Relaxed crystal structures

Mg5NiMnO8 (Immm), relaxed in r2SCAN+rVV10:
{"group": "Immm", "cell": {"a": 5.883, "b": 5.901, "c": 8.32}, "sites": [["Mn", "2a", 0, 0, 0], ["Ni", "2b", 0, 0.5, 0.5], ["Mg", "2d", 0.5, 0, 0.5], ["Mg", "8k", 0.25, 0.25, 0.25], ["O", "4i", 0, 0, 0.2291], ["O", "8n", 0.2284, 0.2289, 0], ["O", "4j", 0.5, 0, 0.2517]]}

Li2Mg4NiMnO8 (I4/mmm), relaxed in r2SCAN+rVV10:
{"group": "I4/mmm", "cell": {"a": 5.756, "c": 8.305}, "sites": [["Mn", "2a", 0, 0, 0], ["Ni", "2b", 0, 0, 0.5], ["Li", "4c", 0, 0.5, 0], ["Mg", "8f", 0.25, 0.25, 0.25], ["O", "4e", 0, 0, 0.2396], ["O", "8h", 0.2391, 0.2391, 0], ["O", "4d", 0, 0.5, 0.25]]}

LiMg5NiCrO8 (Immm), relaxed in r2SCAN+rVV10:
{"group": "Immm", "cell": {"a": 5.857, "b": 5.863, "c": 8.346}, "sites": [["Cr", "2a", 0, 0, 0], ["Ni", "2c", 0.5, 0.5, 0], ["Li", "2b", 0, 0.5, 0.5], ["Mg", "2d", 0.5, 0, 0.5], ["Mg", "8k", 0.25, 0.25, 0.25], ["O", "4i", 0, 0, 0.2445], ["O", "8n", 0.2426, 0.2471, 0], ["O", "4j", 0.5, 0, 0.2553]]}

MgTiVO4 (P4122), relaxed in r2SCAN+rVV10:
{"group": "P4_122", "cell": {"a": 5.968, "c": 8.385}, "sites": [["Mg", "4c", 0.2471, 0.2471, 0.375], ["Ti", "4a", 0, 0.2633, 0], ["V", "4b", 0.5, 0.2468, 0], ["O", "8d", 0.0171, 0.2393, 0.7634], ["O", "8d", 0.2421, 0.4806, 0.9977]]}

Li2Mg4NiMnO8 (C2/m), relaxed in r2SCAN+rVV10:
{"group": "C2/m", "cell": {"a": 9.986, "b": 5.857, "c": 5.839, "beta": 125.73}, "sites": [["Mn", "2a", 0, 0, 0], ["Ni", "2d", 0, 0.5, 0.5], ["Mg", "2b", 0, 0.5, 0], ["Mg", "2c", 0, 0, 0.5], ["Li", "4e", 0.25, 0.25, 0], ["Mg", "4f", 0.25, 0.25, 0.5], ["O", "4i", 0.2398, 0, 0.2431], ["O", "8j", 1.0003, 0.2386, 0.7615], ["O", "4i", 0.2501, 0, 0.7375]]}

LiMg5NiMnO8 (Immm), relaxed in r2SCAN+rVV10:
{"group": "Immm", "cell": {"a": 5.823, "b": 5.824, "c": 8.543}, "sites": [["Mn", "2a", 0, 0, 0], ["Ni", "2c", 0.5, 0.5, 0], ["Li", "2b", 0, 0.5, 0.5], ["Mg", "2d", 0.5, 0, 0.5], ["Mg", "8k", 0.25, 0.25, 0.25], ["O", "4i", 0, 0, 0.2617], ["O", "8n", 0.2376, 0.2399, 0], ["O", "4j", 0.5, 0, 0.2583]]}

La8Mg3NiMn4O24 (R-3), relaxed in r2SCAN+rVV10:
{"group": "R-3", "cell": {"a": 10.982, "c": 13.212}, "sites": [["Ni", "3a", 0, 0, 0], ["Mg", "9e", 0.5, 0, 0], ["Mn", "3b", 0, 0, 0.5], ["Mn", "9d", 0.5, 0, 0.5], ["La", "6c", 0, 0, 0.2492], ["La", "18f", 0.5005, 0, 0.2506], ["O", "18f", 0.7243, 0.5057, 0.2485], ["O", "18f", 0.2251, 0.5067, 0.2479], ["O", "18f", 0.7256, 0.0066, 0.2477], ["O", "18f", 0.2254, 0.0067, 0.2478]]}
